Relaxed structures from a DFT study of the reaction N-WCl4* + NH3 → N-WCl3(NH2)* + HCl (co-reactant's ligand exchange; following N-H* + WCl5 → N-WCl4* + HCl; the grafted W is bonded to one N of the surface; one surface proton has also moved) on β-Si3N4(0001) with 6.0 NH2 and 6.0 NH per nm²

They can include metastable forms and reference structures, such as a clean host or a free molecule. Learned potentials proposed many of the starting structures, and made any amorphous part.

A slab (Cl4H44N69Si45W, net moment 1 μB), relaxed in r2SCAN+rVV10 with the first 60 atoms held:
163
Lattice="13.1581 0 0 -6.5791 11.3953 0 0 0 22.5" pbc="T T F"
H 10.907 0.976 6
H 6.859 1.361 6
H 1.971 1.461 6
H 4.328 4.775 6
H 0.28 5.159 6
H 8.55 5.26 6
H -2.251 8.573 6
H 6.859 8.958 6
H 1.971 9.058 6
H 4.546 1.866 6.36
H -0.657 2.727 6.36
H 9.269 3.005 6.359
H -2.033 5.664 6.36
H 5.922 6.525 6.36
H 2.689 6.803 6.359
H 4.546 9.463 6.36
H -0.657 10.323 6.36
H -3.89 10.602 6.359
N 8.772 0 7.197
Si 10.487 0.212 7.197
Si 7.731 1.379 7.197
Si 1.52 2.207 7.197
N -0.203 2.392 7.197
N 4.609 2.426 7.197
N 8.752 2.779 7.197
N 2.193 3.798 7.197
Si 3.908 4.011 7.197
Si 1.152 5.177 7.197
Si 8.099 6.006 7.197
N -1.97 6.225 7.197
N 6.376 6.191 7.197
N 2.173 6.577 7.197
N -4.386 7.597 7.197
Si -2.672 7.809 7.197
Si 7.731 8.975 7.197
Si 1.52 9.804 7.197
N -0.203 9.989 7.197
N 4.609 10.023 7.197
N -4.406 10.375 7.197
N 4.386 0 8.649
N 10.985 1.02 8.649
N 1.97 1.372 8.649
N 6.783 1.406 8.649
Si 5.059 1.591 8.649
Si -1.152 2.42 8.649
Si 9.251 3.586 8.649
N -2.193 3.799 8.649
N 4.406 4.818 8.649
N 0.203 5.205 8.649
N 8.549 5.171 8.649
Si -1.52 5.389 8.649
Si 5.427 6.218 8.649
Si 2.672 7.384 8.649
N 4.386 7.597 8.649
N -2.173 8.617 8.649
N 1.97 8.969 8.649
N 6.782 9.003 8.649
Si 5.059 9.188 8.649
Si -1.152 10.017 8.649
Si -3.908 11.183 8.649
Si 10.493 0.202 10.106
Si 7.738 1.392 10.105
Si 1.504 2.205 10.102
N -0.219 2.397 10.096
N 4.618 2.418 10.096
N 8.763 2.79 10.093
N 2.189 3.799 10.125
Si 3.91 3.998 10.098
Si 1.153 5.18 10.099
Si 8.09 6.008 10.102
N -1.962 6.215 10.09
N 6.362 6.186 10.091
N 2.188 6.582 10.105
N -4.386 7.599 10.121
Si -2.667 7.801 10.103
Si 7.741 8.99 10.103
Si 1.5 9.809 10.097
N -0.22 9.987 10.097
N 4.612 10.006 10.099
N -4.398 10.393 10.095
N 2.192 11.391 10.125
Si 2.705 7.43 11.512
N 4.388 0.006 11.647
N 10.99 1.001 11.558
N 1.96 1.385 11.554
N 6.797 1.424 11.553
Si 5.083 1.59 11.559
Si -1.167 2.406 11.559
Si 9.242 3.6 11.56
N -2.194 3.799 11.645
N 4.381 4.824 11.551
N 0.209 5.237 11.556
N 8.535 5.176 11.551
Si -1.525 5.39 11.555
Si 5.431 6.201 11.554
N 4.4 7.598 11.65
N -2.169 8.603 11.552
N 1.942 8.96 11.563
N 6.802 9.019 11.555
Si 5.091 9.197 11.565
Si -1.168 10.007 11.561
Si -3.91 11.204 11.559
N -0.147 2.427 12.928
N 4.583 2.467 12.939
N 8.742 2.737 12.941
N 6.429 6.213 12.933
N -2.024 6.258 12.933
N -0.158 10.009 12.938
N 4.557 10.055 12.936
N -4.411 10.339 12.938
Si 10.48 0.237 13.038
Si 7.711 1.377 13.036
Si 1.544 2.205 13.024
Si 3.912 4.023 13.019
Si 1.08 5.088 13.028
Si 8.127 6.009 13.021
N 2.187 6.553 13.013
Si -2.684 7.838 13.027
Si 7.731 8.969 13.027
Si 1.53 9.849 13.003
N 8.773 0.016 13.134
N 2.2 3.812 13.15
N -4.386 7.601 13.155
H 9.478 2.712 13.646
H -2.451 5.63 13.615
H 3.044 6.283 13.552
H 6.094 6.903 13.607
H 1.768 7.266 13.633
H -3.664 10.304 13.633
H 4.217 1.839 13.653
H -0.542 2.984 13.682
H 4.372 9.454 13.733
H -0.517 10.643 13.653
N 6.73 1.267 14.433
N 2.113 1.414 14.437
N 4.279 5.012 14.369
N 0.126 5.142 14.431
N 8.696 5.194 14.425
N -2.274 8.742 14.425
N 6.753 8.876 14.427
N 1.964 8.963 14.434
N 10.899 1.114 14.451
H -0.592 5.852 14.479
H 1.813 0.468 14.618
H 8.376 4.256 14.613
H 5.232 5.285 14.553
H 11.877 1.239 14.664
H 6.104 2.019 14.67
H -1.307 8.895 14.673
H 6.126 9.614 14.705
H 3.745 4.913 15.221
H 7.158 8.441 15.243
H 10.393 0.809 15.277
H 7.179 0.877 15.256
H 2.111 1.969 15.282
H 0.642 5.112 15.303
H 8.726 5.747 15.27
H -2.791 8.493 15.257
W 2.108 8.87 16.17
Cl 4.403 8.954 16.637
Cl 2.273 6.558 16.651
Cl 2.07 11.121 16.846
Cl -0.074 8.733 16.991

A slab (Cl4H44N69Si45W, net moment 1 μB), relaxed in r2SCAN+rVV10 with the first 60 atoms held:
163
Lattice="13.1581 0 0 -6.5791 11.3953 0 0 0 22.5" pbc="T T F"
H 10.907 0.976 6
H 6.859 1.361 6
H 1.971 1.461 6
H 4.328 4.775 6
H 0.28 5.159 6
H 8.55 5.26 6
H -2.251 8.573 6
H 6.859 8.958 6
H 1.971 9.058 6
H 4.546 1.866 6.36
H -0.657 2.727 6.36
H 9.268 3.005 6.359
H -2.033 5.664 6.36
H 5.922 6.525 6.36
H 2.69 6.803 6.359
H 4.546 9.463 6.36
H -0.657 10.323 6.36
H -3.89 10.602 6.359
N 8.772 0 7.197
Si 10.487 0.212 7.197
Si 7.731 1.378 7.197
Si 1.52 2.207 7.197
N -0.203 2.392 7.197
N 4.609 2.426 7.197
N 8.752 2.779 7.197
N 2.193 3.798 7.197
Si 3.908 4.011 7.197
Si 1.152 5.177 7.197
Si 8.099 6.006 7.197
N -1.97 6.225 7.197
N 6.376 6.19 7.197
N 2.173 6.577 7.197
N -4.386 7.597 7.197
Si -2.672 7.809 7.197
Si 7.731 8.975 7.197
Si 1.52 9.804 7.197
N -0.203 9.989 7.197
N 4.609 10.023 7.197
N -4.406 10.375 7.197
N 4.386 0 8.649
N 10.985 1.02 8.649
N 1.97 1.372 8.649
N 6.782 1.406 8.649
Si 5.059 1.591 8.649
Si -1.152 2.42 8.649
Si 9.251 3.586 8.649
N -2.193 3.798 8.649
N 4.406 4.818 8.649
N 0.203 5.205 8.649
N 8.549 5.171 8.649
Si -1.52 5.39 8.649
Si 5.427 6.218 8.649
Si 2.672 7.384 8.649
N 4.386 7.597 8.649
N -2.173 8.617 8.649
N 1.97 8.969 8.649
N 6.782 9.003 8.649
Si 5.059 9.188 8.649
Si -1.152 10.017 8.649
Si -3.908 11.183 8.649
Si 10.492 0.202 10.106
Si 7.738 1.392 10.105
Si 1.504 2.205 10.102
N -0.219 2.397 10.096
N 4.618 2.418 10.097
N 8.763 2.79 10.094
N 2.189 3.799 10.125
Si 3.91 3.998 10.098
Si 1.153 5.18 10.099
Si 8.09 6.008 10.102
N -1.962 6.215 10.091
N 6.362 6.186 10.092
N 2.188 6.582 10.105
N -4.386 7.599 10.121
Si -2.667 7.802 10.103
Si 7.741 8.99 10.103
Si 1.5 9.809 10.097
N -0.22 9.986 10.097
N 4.612 10.006 10.1
N -4.398 10.393 10.095
N 2.192 11.391 10.125
Si 2.705 7.43 11.512
N 4.388 0.006 11.648
N 10.989 1.002 11.558
N 1.96 1.385 11.555
N 6.797 1.424 11.553
Si 5.083 1.589 11.559
Si -1.167 2.406 11.559
Si 9.242 3.601 11.56
N -2.194 3.799 11.646
N 4.38 4.824 11.551
N 0.209 5.236 11.556
N 8.535 5.177 11.551
Si -1.525 5.39 11.555
Si 5.431 6.201 11.554
N -2.169 8.603 11.552
N 1.942 8.96 11.563
N 6.802 9.019 11.555
Si 5.091 9.197 11.565
Si -1.169 10.006 11.561
Si -3.91 11.204 11.559
N 4.4 7.597 11.651
N -0.147 2.427 12.928
N 4.583 2.467 12.939
N 8.741 2.737 12.941
N 6.428 6.213 12.934
N -2.023 6.259 12.933
N -0.158 10.008 12.939
N 4.557 10.055 12.936
N -4.411 10.339 12.939
Si 10.48 0.237 13.038
Si 7.71 1.377 13.036
Si 1.544 2.205 13.025
Si 3.911 4.022 13.019
Si 1.08 5.087 13.028
Si 8.126 6.009 13.021
N 2.186 6.553 13.013
Si -2.684 7.838 13.027
Si 7.731 8.968 13.027
Si 1.53 9.85 13.003
N 8.772 0.017 13.135
N 2.2 3.812 13.151
N -4.386 7.6 13.155
H 9.476 2.715 13.647
H -2.448 5.631 13.617
H 3.042 6.285 13.553
H 6.094 6.902 13.608
H 1.764 7.265 13.632
H -3.665 10.305 13.634
H 4.219 1.839 13.654
H -0.544 2.979 13.684
H 4.374 9.455 13.734
H -0.518 10.639 13.655
N 6.73 1.268 14.434
N 2.112 1.414 14.438
N 4.28 5.01 14.37
N 0.128 5.142 14.432
N 8.695 5.195 14.426
N -2.275 8.742 14.426
N 6.753 8.877 14.428
N 1.964 8.965 14.436
N 10.899 1.113 14.452
H -0.587 5.855 14.485
H 1.811 0.468 14.619
H 8.373 4.258 14.617
H 5.232 5.283 14.555
H 11.877 1.234 14.668
H 6.105 2.021 14.671
H -1.309 8.891 14.679
H 6.127 9.615 14.706
H 3.745 4.911 15.222
H 7.157 8.439 15.243
H 10.39 0.809 15.277
H 7.178 0.877 15.256
H 2.111 1.969 15.282
H 0.645 5.106 15.303
H 8.73 5.749 15.27
H -2.799 8.497 15.255
W 2.108 8.872 16.171
Cl 4.403 8.966 16.637
Cl 2.281 6.561 16.652
Cl 2.061 11.122 16.849
Cl -0.075 8.726 16.989

A slab (Cl4H47N70Si45W, net moment 1 μB), relaxed in r2SCAN+rVV10 with the first 60 atoms held:
167
Lattice="13.1581 0 0 -6.5791 11.3953 0 0 0 25" pbc="T T F"
H 10.907 0.976 6
H 6.859 1.361 6
H 1.971 1.461 6
H 4.328 4.775 6
H 0.28 5.159 6
H 8.55 5.26 6
H -2.251 8.573 6
H 6.859 8.958 6
H 1.971 9.058 6
H 4.546 1.866 6.36
H -0.657 2.727 6.36
H 9.269 3.005 6.359
H -2.033 5.664 6.36
H 5.922 6.525 6.36
H 2.689 6.803 6.359
H 4.546 9.463 6.36
H -0.657 10.323 6.36
H -3.89 10.602 6.359
N 8.772 0 7.197
Si 10.487 0.212 7.197
Si 7.731 1.379 7.197
Si 1.52 2.207 7.197
N -0.203 2.392 7.197
N 4.609 2.426 7.197
N 8.752 2.779 7.197
N 2.193 3.798 7.197
Si 3.908 4.011 7.197
Si 1.152 5.177 7.197
Si 8.099 6.006 7.197
N -1.97 6.225 7.197
N 6.376 6.191 7.197
N 2.173 6.577 7.197
N -4.386 7.597 7.197
Si -2.672 7.809 7.197
Si 7.731 8.975 7.197
Si 1.52 9.804 7.197
N -0.203 9.989 7.197
N 4.609 10.023 7.197
N -4.406 10.375 7.197
N 4.386 0 8.649
N 10.985 1.02 8.649
N 1.97 1.372 8.649
N 6.783 1.406 8.649
Si 5.059 1.591 8.649
Si -1.152 2.42 8.649
Si 9.251 3.586 8.649
N -2.193 3.799 8.649
N 4.406 4.818 8.649
N 0.203 5.205 8.649
N 8.549 5.171 8.649
Si -1.52 5.389 8.649
Si 5.427 6.218 8.649
Si 2.672 7.384 8.649
N 4.386 7.597 8.649
N -2.173 8.617 8.649
N 1.97 8.969 8.649
N 6.782 9.003 8.649
Si 5.059 9.188 8.649
Si -1.152 10.017 8.649
Si -3.908 11.183 8.649
Si 10.492 0.201 10.106
Si 7.739 1.39 10.104
Si 1.504 2.206 10.101
N -0.22 2.396 10.096
N 4.618 2.418 10.095
N 8.764 2.788 10.092
N 2.188 3.8 10.124
Si 3.91 3.998 10.097
Si 1.153 5.181 10.099
Si 8.09 6.007 10.101
N -1.962 6.214 10.09
N 6.362 6.186 10.091
N 2.187 6.585 10.108
N -4.386 7.599 10.121
Si -2.667 7.801 10.101
Si 7.741 8.99 10.102
Si 1.501 9.807 10.104
N -0.219 9.986 10.097
N 4.611 10.005 10.1
N -4.398 10.393 10.094
N 2.193 11.39 10.126
N 4.379 4.824 11.549
N 8.534 5.173 11.549
Si 2.702 7.433 11.517
N -2.169 8.603 11.548
N 4.39 0.006 11.645
N 10.989 1 11.558
N 1.961 1.386 11.553
N 6.797 1.425 11.551
Si 5.083 1.589 11.557
Si -1.168 2.404 11.559
Si 9.242 3.598 11.559
N -2.194 3.798 11.646
N 0.21 5.239 11.556
Si -1.525 5.39 11.554
Si 5.429 6.201 11.553
N 1.939 8.961 11.576
N 6.8 9.02 11.552
Si 5.089 9.197 11.567
Si -1.166 10.006 11.562
Si -3.908 11.204 11.556
N 4.398 7.597 11.651
N -0.146 2.428 12.927
N 4.577 2.466 12.934
N 8.743 2.733 12.94
N 6.427 6.213 12.932
N -2.025 6.26 12.932
N -0.161 10.007 12.944
N 4.555 10.053 12.939
N -4.408 10.339 12.934
Si 10.477 0.235 13.038
Si 7.709 1.374 13.034
Si 1.545 2.207 13.022
Si 3.911 4.023 13.016
Si 1.078 5.09 13.03
Si 8.125 6.008 13.016
N 2.184 6.56 13.025
Si -2.687 7.838 13.019
Si 7.735 8.969 13.02
Si 1.528 9.841 13.031
N 8.77 0.014 13.138
N 8.77 7.598 13.145
N 2.199 3.815 13.152
H 4.213 1.838 13.649
H 9.482 2.703 13.642
H -2.456 5.632 13.613
H 3.042 6.287 13.56
H 6.096 6.907 13.603
H 1.764 7.271 13.648
H -3.658 10.294 13.624
H -0.541 2.987 13.679
H 4.371 9.456 13.74
H -0.525 10.637 13.658
N 10.9 1.118 14.447
N 6.718 1.274 14.424
N 2.113 1.412 14.433
N 4.288 5.006 14.366
N 0.114 5.135 14.428
N 8.695 5.193 14.421
N -2.293 8.755 14.412
N 6.767 8.879 14.422
H 5.241 5.283 14.541
H -0.6 5.85 14.472
N 1.938 8.992 14.495
H 1.819 0.462 14.601
H 6.093 2.031 14.649
H 8.379 4.252 14.604
H 11.88 1.237 14.656
H -1.329 8.906 14.669
H 6.127 9.606 14.698
H 3.753 4.917 15.218
H 7.162 8.432 15.234
H -2.812 8.497 15.241
H 10.394 0.809 15.272
H 7.164 0.889 15.25
H 2.096 1.962 15.281
H 0.635 5.116 15.297
H 8.719 5.745 15.267
W 2.094 8.849 16.25
Cl 4.453 8.944 16.516
Cl 2.271 6.487 16.602
Cl 2.044 11.183 16.772
Cl -0.189 8.683 16.881
N 2.26 8.849 18.629
H 3.123 9.293 18.918
H 2.242 7.903 18.992
H 1.479 9.362 19.021

A slab (Cl4H47N70Si45W, net moment 1 μB), relaxed in r2SCAN+rVV10 with the first 60 atoms held:
167
Lattice="13.1581 0 0 -6.5791 11.3953 0 0 0 25" pbc="T T F"
H 10.907 0.976 6
H 6.859 1.361 6
H 1.971 1.461 6
H 4.328 4.775 6
H 0.28 5.159 6
H 8.55 5.26 6
H -2.251 8.573 6
H 6.859 8.958 6
H 1.971 9.058 6
H 4.546 1.866 6.36
H -0.657 2.727 6.36
H 9.268 3.005 6.359
H -2.033 5.664 6.36
H 5.922 6.525 6.36
H 2.69 6.803 6.359
H 4.546 9.463 6.36
H -0.657 10.323 6.36
H -3.89 10.602 6.359
N 8.772 0 7.197
Si 10.487 0.212 7.197
Si 7.731 1.378 7.197
Si 1.52 2.207 7.197
N -0.203 2.392 7.197
N 4.609 2.426 7.197
N 8.752 2.779 7.197
N 2.193 3.798 7.197
Si 3.908 4.011 7.197
Si 1.152 5.177 7.197
Si 8.099 6.006 7.197
N -1.97 6.225 7.197
N 6.376 6.19 7.197
N 2.173 6.577 7.197
N -4.386 7.597 7.197
Si -2.672 7.809 7.197
Si 7.731 8.975 7.197
Si 1.52 9.804 7.197
N -0.203 9.989 7.197
N 4.609 10.023 7.197
N -4.406 10.375 7.197
N 4.386 0 8.649
N 10.985 1.02 8.649
N 1.97 1.372 8.649
N 6.782 1.406 8.649
Si 5.059 1.591 8.649
Si -1.152 2.42 8.649
Si 9.251 3.586 8.649
N -2.193 3.798 8.649
N 4.406 4.818 8.649
N 0.203 5.205 8.649
N 8.549 5.171 8.649
Si -1.52 5.39 8.649
Si 5.427 6.218 8.649
Si 2.672 7.384 8.649
N 4.386 7.597 8.649
N -2.173 8.617 8.649
N 1.97 8.969 8.649
N 6.782 9.003 8.649
Si 5.059 9.188 8.649
Si -1.152 10.017 8.649
Si -3.908 11.183 8.649
Si 10.492 0.202 10.106
Si 7.739 1.39 10.104
Si 1.504 2.206 10.101
N -0.22 2.396 10.096
N 4.617 2.418 10.095
N 8.764 2.788 10.093
N 2.188 3.8 10.125
Si 3.909 3.998 10.097
Si 1.153 5.181 10.099
Si 8.09 6.008 10.101
N -1.963 6.214 10.091
N 6.361 6.186 10.091
N 2.187 6.585 10.108
N -4.387 7.599 10.12
Si -2.667 7.802 10.101
Si 7.74 8.99 10.102
Si 1.501 9.807 10.104
N -0.219 9.986 10.098
N 4.611 10.005 10.1
N -4.398 10.393 10.094
N 2.193 11.39 10.126
N 4.379 4.824 11.55
N 8.534 5.174 11.549
Si 2.702 7.433 11.517
N -2.169 8.603 11.548
N 4.39 0.005 11.646
N 10.988 1 11.558
N 1.961 1.386 11.553
N 6.797 1.424 11.551
Si 5.083 1.589 11.557
Si -1.168 2.404 11.559
Si 9.242 3.598 11.559
N -2.194 3.798 11.646
N 0.21 5.239 11.556
Si -1.525 5.39 11.555
Si 5.429 6.201 11.553
N 1.939 8.961 11.576
N 6.8 9.019 11.553
Si 5.089 9.196 11.567
Si -1.166 10.006 11.562
Si -3.908 11.205 11.556
N 4.398 7.597 11.652
N -0.146 2.427 12.927
N 4.578 2.466 12.935
N 8.742 2.734 12.94
N 6.427 6.212 12.932
N -2.024 6.26 12.932
N -0.162 10.005 12.944
N 4.555 10.053 12.939
N -4.41 10.34 12.934
Si 10.476 0.235 13.038
Si 7.709 1.374 13.034
Si 1.545 2.207 13.022
Si 3.911 4.023 13.016
Si 1.078 5.09 13.03
Si 8.125 6.008 13.016
N 2.183 6.56 13.024
Si -2.687 7.838 13.02
Si 7.735 8.969 13.019
Si 1.528 9.841 13.031
N 8.77 0.014 13.138
N 8.77 7.598 13.145
N 2.199 3.815 13.153
H 9.48 2.706 13.643
H -2.453 5.633 13.614
H 3.04 6.288 13.561
H 6.096 6.906 13.604
H 1.762 7.27 13.647
H -3.66 10.298 13.626
H 4.217 1.838 13.65
H -0.542 2.983 13.681
H 4.372 9.457 13.741
H -0.528 10.633 13.66
N 10.899 1.117 14.447
N 6.719 1.274 14.425
N 2.112 1.413 14.435
N 4.288 5.005 14.367
N 0.115 5.135 14.428
N 8.694 5.194 14.422
N -2.295 8.754 14.413
N 6.767 8.88 14.422
H 5.241 5.281 14.544
H -0.597 5.851 14.475
N 1.939 8.994 14.497
H 1.815 0.465 14.608
H 8.376 4.255 14.608
H 11.879 1.232 14.659
H 6.096 2.032 14.652
H -1.331 8.902 14.675
H 6.128 9.607 14.698
H 7.166 0.887 15.25
H 3.751 4.917 15.218
H 7.16 8.431 15.234
H -2.819 8.5 15.24
H 10.391 0.809 15.272
H 2.103 1.966 15.28
H 0.636 5.111 15.297
H 8.722 5.748 15.267
W 2.096 8.851 16.251
Cl 4.454 8.947 16.518
Cl 2.271 6.489 16.602
Cl 2.044 11.185 16.774
Cl -0.188 8.683 16.879
N 2.255 8.849 18.63
H 3.127 9.274 18.923
H 2.214 7.904 18.995
H 1.484 9.38 19.019

A slab (Cl3H46N70Si45W, net moment 1 μB), relaxed in r2SCAN+rVV10 with the first 60 atoms held:
165
Lattice="13.1581 0 0 -6.5791 11.3953 0 0 0 25" pbc="T T F"
H 10.907 0.976 6
H 6.859 1.361 6
H 1.971 1.461 6
H 4.328 4.775 6
H 0.28 5.159 6
H 8.55 5.26 6
H -2.251 8.573 6
H 6.859 8.958 6
H 1.971 9.058 6
H 4.546 1.866 6.36
H -0.657 2.727 6.36
H 9.269 3.005 6.359
H -2.033 5.664 6.36
H 5.922 6.525 6.36
H 2.689 6.803 6.359
H 4.546 9.463 6.36
H -0.657 10.323 6.36
H -3.89 10.602 6.359
N 8.772 0 7.197
Si 10.487 0.212 7.197
Si 7.731 1.379 7.197
Si 1.52 2.207 7.197
N -0.203 2.392 7.197
N 4.609 2.426 7.197
N 8.752 2.779 7.197
N 2.193 3.798 7.197
Si 3.908 4.011 7.197
Si 1.152 5.177 7.197
Si 8.099 6.006 7.197
N -1.97 6.225 7.197
N 6.376 6.191 7.197
N 2.173 6.577 7.197
N -4.386 7.597 7.197
Si -2.672 7.809 7.197
Si 7.731 8.975 7.197
Si 1.52 9.804 7.197
N -0.203 9.989 7.197
N 4.609 10.023 7.197
N -4.406 10.375 7.197
N 4.386 0 8.649
N 10.985 1.02 8.649
N 1.97 1.372 8.649
N 6.783 1.406 8.649
Si 5.059 1.591 8.649
Si -1.152 2.42 8.649
Si 9.251 3.586 8.649
N -2.193 3.799 8.649
N 4.406 4.818 8.649
N 0.203 5.205 8.649
N 8.549 5.171 8.649
Si -1.52 5.389 8.649
Si 5.427 6.218 8.649
Si 2.672 7.384 8.649
N 4.386 7.597 8.649
N -2.173 8.617 8.649
N 1.97 8.969 8.649
N 6.782 9.003 8.649
Si 5.059 9.188 8.649
Si -1.152 10.017 8.649
Si -3.908 11.183 8.649
Si 10.492 0.201 10.105
Si 7.739 1.39 10.104
Si 1.505 2.205 10.102
N -0.219 2.396 10.095
N 4.617 2.418 10.096
N 8.762 2.79 10.093
N 2.189 3.799 10.125
Si 3.91 3.998 10.098
Si 1.154 5.18 10.098
Si 8.09 6.008 10.102
N -1.962 6.215 10.09
N 6.362 6.187 10.091
N 2.189 6.581 10.104
N -4.386 7.599 10.124
Si -2.667 7.803 10.105
Si 7.741 8.99 10.104
Si 1.5 9.808 10.1
N -0.221 9.987 10.097
N 4.614 10.006 10.098
N -4.397 10.392 10.096
N 2.192 11.391 10.123
Si 2.703 7.432 11.512
N 4.389 0.005 11.65
N 10.989 1.001 11.556
N 1.961 1.384 11.554
N 6.796 1.423 11.55
Si 5.082 1.589 11.559
Si -1.167 2.404 11.557
Si 9.241 3.599 11.56
N 10.963 3.797 11.644
N 4.382 4.824 11.551
N 0.208 5.237 11.552
N 8.535 5.177 11.552
Si -1.526 5.388 11.552
Si 5.431 6.203 11.554
N -2.168 8.603 11.557
N 1.939 8.959 11.562
N 6.803 9.02 11.558
Si 5.091 9.198 11.565
Si -1.165 10.007 11.564
Si -3.909 11.202 11.56
N 4.399 7.599 11.651
N -0.147 2.426 12.926
N 4.582 2.468 12.939
N 8.742 2.734 12.94
N 6.429 6.217 12.933
N -2.03 6.253 12.93
N -0.158 10.005 12.943
N 4.562 10.057 12.936
N -4.411 10.337 12.942
Si 10.476 0.236 13.034
Si 7.712 1.371 13.03
Si 1.544 2.206 13.022
Si 3.912 4.024 13.018
Si 1.08 5.088 13.023
Si 8.127 6.011 13.021
N 2.184 6.552 13.013
Si -2.68 7.835 13.03
Si 7.727 8.969 13.033
Si 1.533 9.833 13.02
N 8.77 0.011 13.129
N 2.2 3.813 13.15
N -4.384 7.604 13.168
H 3.043 6.281 13.547
H 9.484 2.699 13.639
H -2.467 5.624 13.606
H 6.097 6.91 13.605
H 1.78 7.276 13.637
H -3.669 10.316 13.641
H 4.219 1.839 13.654
H -0.54 2.987 13.678
H 4.299 9.445 13.702
H -0.514 10.644 13.653
N 10.894 1.121 14.444
N 6.726 1.269 14.428
N 2.109 1.414 14.438
N 4.28 5.01 14.371
N 0.11 5.126 14.417
N 8.695 5.19 14.424
H -0.615 5.83 14.445
N -2.248 8.716 14.444
N 6.743 8.872 14.43
N 2.03 8.959 14.418
H 1.79 0.474 14.619
H 8.38 4.246 14.592
H 5.231 5.289 14.554
H 11.874 1.241 14.655
H 6.112 2.035 14.657
H -1.276 8.86 14.684
H 6.08 9.585 14.69
H 3.74 4.918 15.22
H 10.388 0.814 15.27
H 7.195 0.903 15.25
H 2.094 1.974 15.279
H 0.626 5.118 15.289
H 8.69 5.734 15.275
H 7.141 8.447 15.253
H -2.778 8.467 15.268
W 2.133 8.858 16.182
Cl 2.17 6.522 16.629
Cl 4.41 8.89 16.814
Cl 2.068 11.143 16.795
N 0.351 8.794 16.989
H -0.096 7.936 17.279
H -0.134 9.615 17.324

A slab (Cl3H46N70Si45W, net moment 1 μB), relaxed in r2SCAN+rVV10 with the first 60 atoms held:
165
Lattice="13.1581 0 0 -6.5791 11.3953 0 0 0 25" pbc="T T F"
H 10.907 0.976 6
H 6.859 1.361 6
H 1.971 1.461 6
H 4.328 4.775 6
H 0.28 5.159 6
H 8.55 5.26 6
H -2.251 8.573 6
H 6.859 8.958 6
H 1.971 9.058 6
H 4.546 1.866 6.36
H -0.657 2.727 6.36
H 9.269 3.005 6.359
H -2.033 5.664 6.36
H 5.922 6.525 6.36
H 2.689 6.803 6.359
H 4.546 9.463 6.36
H -0.657 10.323 6.36
H -3.89 10.602 6.359
N 8.772 0 7.197
Si 10.487 0.212 7.197
Si 7.731 1.379 7.197
Si 1.52 2.207 7.197
N -0.203 2.392 7.197
N 4.609 2.426 7.197
N 8.752 2.779 7.197
N 2.193 3.798 7.197
Si 3.908 4.011 7.197
Si 1.152 5.177 7.197
Si 8.099 6.006 7.197
N -1.97 6.225 7.197
N 6.376 6.191 7.197
N 2.173 6.577 7.197
N -4.386 7.597 7.197
Si -2.672 7.809 7.197
Si 7.731 8.975 7.197
Si 1.52 9.804 7.197
N -0.203 9.989 7.197
N 4.609 10.023 7.197
N -4.406 10.375 7.197
N 4.386 0 8.649
N 10.985 1.02 8.649
N 1.97 1.372 8.649
N 6.783 1.406 8.649
Si 5.059 1.591 8.649
Si -1.152 2.42 8.649
Si 9.251 3.586 8.649
N -2.193 3.799 8.649
N 4.406 4.818 8.649
N 0.203 5.205 8.649
N 8.549 5.171 8.649
Si -1.52 5.389 8.649
Si 5.427 6.218 8.649
Si 2.672 7.384 8.649
N 4.386 7.597 8.649
N -2.173 8.617 8.649
N 1.97 8.969 8.649
N 6.782 9.003 8.649
Si 5.059 9.188 8.649
Si -1.152 10.017 8.649
Si -3.908 11.183 8.649
Si 10.493 0.2 10.105
Si 7.739 1.391 10.106
Si 1.504 2.205 10.101
N -0.22 2.396 10.096
N 4.62 2.419 10.097
N 8.763 2.791 10.094
N 2.19 3.798 10.125
Si 3.911 3.998 10.099
Si 1.154 5.179 10.097
Si 8.09 6.007 10.103
N -1.962 6.214 10.091
N 6.362 6.186 10.092
N 2.19 6.58 10.102
N -4.386 7.599 10.124
Si -2.667 7.802 10.104
Si 7.741 8.99 10.104
Si 1.5 9.809 10.098
N -0.22 9.988 10.095
N 4.615 10.006 10.099
N -4.397 10.393 10.094
N 2.193 11.391 10.124
Si 2.703 7.43 11.509
N 4.388 0.008 11.644
N 10.991 0.997 11.558
N 1.957 1.383 11.554
N 6.801 1.424 11.556
Si 5.087 1.59 11.56
Si -1.168 2.405 11.559
Si 9.24 3.6 11.561
N 10.963 3.797 11.646
N 4.382 4.822 11.555
N 0.21 5.234 11.553
N 8.533 5.177 11.554
Si -1.524 5.388 11.554
Si 5.431 6.201 11.556
N 4.4 7.597 11.648
N -2.169 8.602 11.555
N 1.94 8.959 11.557
N 6.803 9.022 11.559
Si 5.091 9.195 11.564
Si -1.169 10.008 11.558
Si -3.908 11.204 11.556
N -0.151 2.426 12.931
N 4.586 2.467 12.942
N 8.74 2.733 12.94
N 6.425 6.215 12.939
N -2.02 6.256 12.933
N -0.161 10.018 12.932
N 4.552 10.046 12.939
N -4.403 10.337 12.937
Si 10.474 0.23 13.033
Si 7.716 1.369 13.039
Si 1.541 2.203 13.022
Si 3.909 4.019 13.019
Si 1.087 5.094 13.022
Si 8.125 6.011 13.024
N 2.19 6.55 13.005
Si -2.677 7.835 13.032
Si 7.736 8.97 13.03
Si 1.527 9.832 13.012
N 8.771 0.006 13.139
N 2.197 3.808 13.149
N -4.383 7.601 13.164
H 3.048 6.278 13.539
H 9.472 2.716 13.65
H -2.437 5.628 13.621
H 6.091 6.907 13.611
H 1.793 7.29 13.631
H -3.655 10.303 13.63
H 4.224 1.837 13.655
H -0.537 3.005 13.673
H 4.302 9.427 13.705
H -0.531 10.626 13.659
N 10.895 1.109 14.449
N 6.755 1.285 14.447
N 2.109 1.408 14.434
N 4.256 5.004 14.381
N 0.136 5.134 14.43
N 8.692 5.19 14.427
N -2.256 8.727 14.436
N 1.916 8.895 14.399
N 6.763 8.895 14.431
H -0.56 5.864 14.501
H 1.813 0.458 14.603
H 11.876 1.255 14.639
H 8.36 4.254 14.61
H 5.196 5.314 14.572
H 6.116 2.017 14.708
H -1.294 8.911 14.679
H 6.081 9.594 14.672
H 7.068 0.736 15.235
H 3.731 4.866 15.233
H 10.421 0.735 15.266
H 2.096 1.956 15.283
H 0.65 5.072 15.3
H 8.713 5.742 15.273
H 7.13 8.444 15.254
H -2.78 8.497 15.269
W 2.11 8.881 16.159
Cl 4.28 7.949 16.369
Cl 0.085 9.956 16.772
N 2.95 10.513 16.845
Cl 1.269 6.884 17.085
H 3.92 10.535 17.13
H 2.412 11.264 17.258
